Relaxed structures: P-3m1 MgBr2(0001) on F-43m BeS(111)A

3 cells of MgBr2(0001) on 4 of BeS(111)A, with [01-10] along [10-1]; the film is strained by +3.9% and +3.9% in the plane and −2.5% along its normal. The learned potential PET-MAD placed the film on the substrate, for up to three pairs of terminations. DFT then relaxed up to 6 Å on each side of the interface, with the rest of the substrate held and the rest of the film rigid, and the same atoms of each slab alone.

The interface (32 Be, 18 Br, 9 Mg and 32 S atoms), relaxed in r2SCAN+rVV10:
91
Lattice="6.8798 0 0 3.4399 5.9581 0 0 0 51.84" pbc="T T F"
Be 1.72 2.975 6.516
S 1.721 1.044 6.983
S 5.16 0.992 6.954
S 3.393 3.945 6.976
S 6.924 3.944 6.976
Be 5.157 4.962 7.665
Be 3.545 1.925 7.781
Be 6.775 1.925 7.781
Be 8.598 5.085 7.779
S 5.161 4.962 9.774
S 3.441 1.986 9.861
S 6.879 1.985 9.861
S 8.601 4.966 9.86
Be 3.444 0.003 10.535
Be 6.877 0.002 10.536
Be 1.72 2.979 10.543
Be 5.16 2.973 10.536
S 0 0 12.631
S 3.44 0 12.631
S 1.72 2.979 12.631
S 5.16 2.979 12.631
Be 1.72 0.993 13.333
Be 5.16 0.993 13.333
Be 3.44 3.972 13.333
Be 6.88 3.972 13.333
S 1.72 0.993 15.44
S 5.16 0.993 15.44
S 3.44 3.972 15.44
S 6.88 3.972 15.44
Be 3.44 1.986 16.142
Be 6.88 1.986 16.142
Be 5.16 4.965 16.142
Be 8.6 4.965 16.142
S 3.44 1.986 18.248
S 6.88 1.986 18.248
S 5.16 4.965 18.248
S 8.6 4.965 18.248
Be 0 0 18.951
Be 3.44 0 18.951
Be 1.72 2.979 18.951
Be 5.16 2.979 18.951
S 0 0 21.057
S 3.44 0 21.057
S 1.72 2.979 21.057
S 5.16 2.979 21.057
Be 1.72 0.993 21.759
Be 5.16 0.993 21.759
Be 3.44 3.972 21.759
Be 6.88 3.972 21.759
S 1.718 0.992 23.861
S 5.164 0.992 23.861
S 3.441 3.976 23.866
S 6.881 3.979 23.856
Be 3.441 1.984 24.512
Be 6.881 1.988 24.582
Be 5.155 4.971 24.602
Be 8.607 4.97 24.603
S 6.881 1.919 26.681
S 3.441 1.982 26.692
S 5.095 5.003 26.717
S 8.669 5.002 26.718
Be 5.253 3.035 26.811
Be 8.509 3.034 26.811
Be 6.882 5.845 26.85
Br 6.902 1.643 30.222
Br 3.464 3.63 30.189
Br 6.902 5.624 30.184
Mg 4.61 1.651 31.649
Mg 8.053 3.625 31.645
Mg 4.604 5.619 31.638
Br 2.324 1.642 33.095
Br 5.755 3.645 33.09
Br 9.189 5.609 33.09
Br 6.911 1.657 36.309
Br 3.471 3.643 36.309
Br 6.911 5.63 36.309
Mg 4.619 1.658 37.753
Mg 8.059 3.644 37.753
Mg 4.619 5.63 37.753
Br 2.325 1.657 39.198
Br 5.765 3.643 39.198
Br 9.205 5.629 39.198
Br 6.906 1.654 42.437
Br 3.467 3.64 42.437
Br 6.906 5.626 42.437
Mg 4.611 1.654 43.881
Mg 8.051 3.64 43.881
Mg 4.611 5.626 43.881
Br 2.321 1.654 45.334
Br 5.76 3.64 45.334
Br 9.2 5.627 45.334

The strained slab of P-3m1 MgBr2(0001) alone (18 Br and 9 Mg atoms), relaxed in r2SCAN+rVV10:
27
Lattice="6.8798 0 0 3.4399 5.9581 0 0 0 28.8" pbc="T T F"
Br 6.914 1.669 6.829
Br 3.473 3.655 6.828
Br 6.913 5.642 6.828
Mg 4.619 1.672 8.28
Mg 8.058 3.659 8.28
Mg 4.619 5.643 8.279
Br 2.327 1.669 9.722
Br 5.768 3.655 9.725
Br 9.208 5.642 9.724
Br 6.916 1.668 12.947
Br 3.476 3.654 12.947
Br 6.916 5.64 12.947
Mg 4.624 1.668 14.391
Mg 8.064 3.654 14.391
Mg 4.624 5.64 14.391
Br 2.33 1.667 15.836
Br 5.77 3.653 15.836
Br 9.21 5.639 15.836
Br 6.912 1.665 19.075
Br 3.472 3.651 19.075
Br 6.912 5.637 19.075
Mg 4.616 1.665 20.519
Mg 8.056 3.651 20.519
Mg 4.617 5.637 20.519
Br 2.326 1.665 21.972
Br 5.766 3.651 21.972
Br 9.205 5.637 21.972

The interface (32 Be, 18 Br, 9 Mg and 32 S atoms), relaxed in r2SCAN+rVV10:
91
Lattice="6.8798 0 0 3.4399 5.9581 0 0 0 53.76" pbc="T T F"
S 1.736 1 6.941
S 5.148 0.998 6.939
S 3.438 3.955 6.939
Be 3.443 1.986 7.72
Be 6.881 1.561 7.783
Be 4.793 5.174 7.781
Be 8.964 5.174 7.784
S 3.44 1.985 9.828
S 6.879 2.005 9.802
S 5.176 4.955 9.802
S 8.582 4.955 9.806
Be 3.438 0.021 10.512
Be 1.738 2.967 10.512
Be 5.141 2.969 10.511
Be 3.44 5.957 10.519
S 0 0 12.609
S 3.44 0 12.609
S 1.72 2.979 12.609
S 5.16 2.979 12.609
Be 1.72 0.993 13.311
Be 5.16 0.993 13.311
Be 3.44 3.972 13.311
Be 6.88 3.972 13.311
S 1.72 0.993 15.418
S 5.16 0.993 15.418
S 3.44 3.972 15.418
S 6.88 3.972 15.418
Be 3.44 1.986 16.12
Be 6.88 1.986 16.12
Be 5.16 4.965 16.12
Be 8.6 4.965 16.12
S 3.44 1.986 18.226
S 6.88 1.986 18.226
S 5.16 4.965 18.226
S 8.6 4.965 18.226
Be 0 0 18.929
Be 3.44 0 18.929
Be 1.72 2.979 18.929
Be 5.16 2.979 18.929
S 0 0 21.035
S 3.44 0 21.035
S 1.72 2.979 21.035
S 5.16 2.979 21.035
Be 1.72 0.993 21.737
Be 5.16 0.993 21.737
Be 3.44 3.972 21.737
Be 6.88 3.972 21.737
S 1.722 0.994 23.807
S 5.161 0.954 23.851
S 3.407 3.993 23.851
S 6.916 3.993 23.851
Be 3.45 1.993 24.459
Be 6.873 1.992 24.46
Be 5.162 4.956 24.46
Be 8.602 4.966 24.782
S 3.46 1.998 26.533
S 6.867 1.996 26.534
S 5.165 4.948 26.533
Be 5.164 2.981 26.776
S 8.604 4.965 27.119
Be 0.251 0.143 27.5
Be 3.2 0.144 27.499
Be 1.723 2.695 27.501
S 1.727 0.993 28.853
Br 6.336 1.009 31.705
Br 2.945 3.018 31.699
Br 6.385 4.952 31.701
Mg 7.513 2.998 33.149
Mg 4.074 4.973 33.147
Mg 4.082 1.008 33.151
Br 1.784 1.007 34.576
Br 5.223 2.994 34.607
Br 8.665 4.977 34.605
Br 6.39 1.003 37.812
Br 2.95 2.989 37.812
Br 6.39 4.975 37.812
Mg 4.098 1.004 39.256
Mg 7.538 2.99 39.256
Mg 4.098 4.976 39.256
Br 1.804 1.003 40.701
Br 5.244 2.989 40.701
Br 8.684 4.975 40.701
Br 6.386 1 43.941
Br 2.946 2.986 43.941
Br 6.386 4.972 43.941
Mg 4.091 1 45.384
Mg 7.531 2.986 45.384
Mg 4.091 4.972 45.384
Br 1.8 1 46.838
Br 5.24 2.986 46.838
Br 8.68 4.972 46.838
